Relaxed structures: Fm-3m MgS(100) on F-43m ZnS(110)

3 cells of MgS(100) on 2 of ZnS(110), with [011] along [1-10]; the film is strained by +3.7% and −2.3% in the plane and −0.3% along its normal. The learned potential PET-MAD placed the film on the substrate, for up to three pairs of terminations. DFT then relaxed up to 6 Å on each side of the interface, with the rest of the substrate held and the rest of the film rigid, and the same atoms of each slab alone.

The interface (21 Mg, 41 S and 20 Zn atoms), relaxed in r2SCAN+rVV10:
82
Lattice="3.7975 0 0 0 10.7409 0 0 0 50.4" pbc="T T F"
S 3.796 4.121 7.592
S 3.796 9.491 7.592
Zn 1.896 3.067 8.158
Zn 1.896 8.438 8.158
Zn 0.002 5.366 9.533
Zn 0.002 10.737 9.533
S 1.9 1.343 9.634
S 1.9 6.714 9.634
Zn 1.9 2.696 11.54
S 0.001 4.047 11.491
Zn 1.9 8.066 11.54
S 0.001 9.418 11.491
Zn 0 0 13.411
S 1.899 1.343 13.411
Zn 0 5.37 13.411
S 1.899 6.713 13.411
Zn 1.899 2.685 15.31
S 0 4.028 15.31
Zn 1.899 8.056 15.31
S 0 9.398 15.31
Zn 0 0 17.209
S 1.899 1.343 17.209
Zn 0 5.37 17.209
S 1.899 6.713 17.209
Zn 1.899 2.685 19.107
S 0 4.028 19.107
Zn 1.899 8.056 19.107
S 0 9.398 19.107
S 1.898 1.239 20.939
Zn 0 5.459 20.955
S 1.899 6.793 21.044
Zn 3.797 10.647 21.071
Zn 1.897 2.722 22.676
S 3.796 3.994 22.73
Zn 1.898 8.025 23.055
S 3.797 9.405 23.101
Zn 3.797 0.354 24.717
S 1.898 1.612 24.668
Zn 3.796 5.166 24.696
S 1.897 6.451 24.755
S 3.795 4.158 26.975
Mg 1.896 2.358 27.081
S 3.796 0.423 27.231
Mg 1.897 6.074 27.242
S 3.796 7.783 27.404
Mg 1.897 9.441 27.495
S 1.897 2.366 29.735
Mg 3.796 0.564 29.842
Mg 3.795 4.149 29.779
S 1.897 5.891 29.836
Mg 3.795 7.717 29.875
S 1.897 9.541 29.961
S 3.796 0.564 32.439
Mg 1.897 2.354 32.439
S 3.796 4.144 32.439
Mg 1.897 5.935 32.439
S 3.796 7.725 32.439
Mg 1.897 9.515 32.439
Mg 3.796 0.564 35.022
S 1.897 2.354 35.022
Mg 3.796 4.144 35.022
S 1.897 5.935 35.022
Mg 3.796 7.725 35.022
S 1.897 9.515 35.022
S 3.796 0.564 37.605
Mg 1.897 2.354 37.605
S 3.796 4.144 37.605
Mg 1.897 5.935 37.605
S 3.796 7.725 37.605
Mg 1.897 9.515 37.605
Mg 3.796 0.563 40.235
S 1.896 2.351 40.157
Mg 3.796 4.144 40.235
S 1.896 5.931 40.157
Mg 3.796 7.724 40.235
S 1.896 9.512 40.157
Mg 1.895 2.353 42.654
Mg 1.895 5.933 42.654
Mg 1.895 9.514 42.654
S 3.794 0.561 42.835
S 3.794 4.141 42.835
S 3.794 7.721 42.835

The strained slab of Fm-3m MgS(100) alone (21 Mg and 21 S atoms), relaxed in r2SCAN+rVV10:
42
Lattice="3.7975 0 0 0 10.7409 0 0 0 28.8" pbc="T T F"
S 3.794 0.561 6.571
S 3.794 4.142 6.571
S 3.794 7.722 6.571
Mg 1.894 2.352 6.756
Mg 1.894 5.933 6.756
Mg 1.894 9.513 6.756
Mg 3.794 0.564 9.187
Mg 3.794 4.144 9.187
Mg 3.794 7.724 9.187
S 1.896 2.353 9.251
S 1.896 5.934 9.251
S 1.896 9.514 9.251
S 3.796 0.567 11.817
Mg 1.897 2.357 11.817
S 3.796 4.147 11.817
Mg 1.897 5.937 11.817
S 3.796 7.728 11.817
Mg 1.897 9.518 11.817
Mg 3.796 0.567 14.4
S 1.897 2.357 14.4
Mg 3.796 4.147 14.4
S 1.897 5.937 14.4
Mg 3.796 7.728 14.4
S 1.897 9.518 14.4
S 3.796 0.567 16.983
Mg 1.897 2.357 16.983
S 3.796 4.147 16.983
Mg 1.897 5.937 16.983
S 3.796 7.728 16.983
Mg 1.897 9.518 16.983
S 1.896 2.354 19.535
S 1.896 5.934 19.535
S 1.896 9.514 19.535
Mg 3.796 0.566 19.613
Mg 3.796 4.146 19.613
Mg 3.796 7.727 19.613
Mg 1.895 2.356 22.032
Mg 1.895 5.936 22.032
Mg 1.895 9.517 22.032
S 3.795 0.564 22.213
S 3.795 4.144 22.213
S 3.795 7.724 22.213
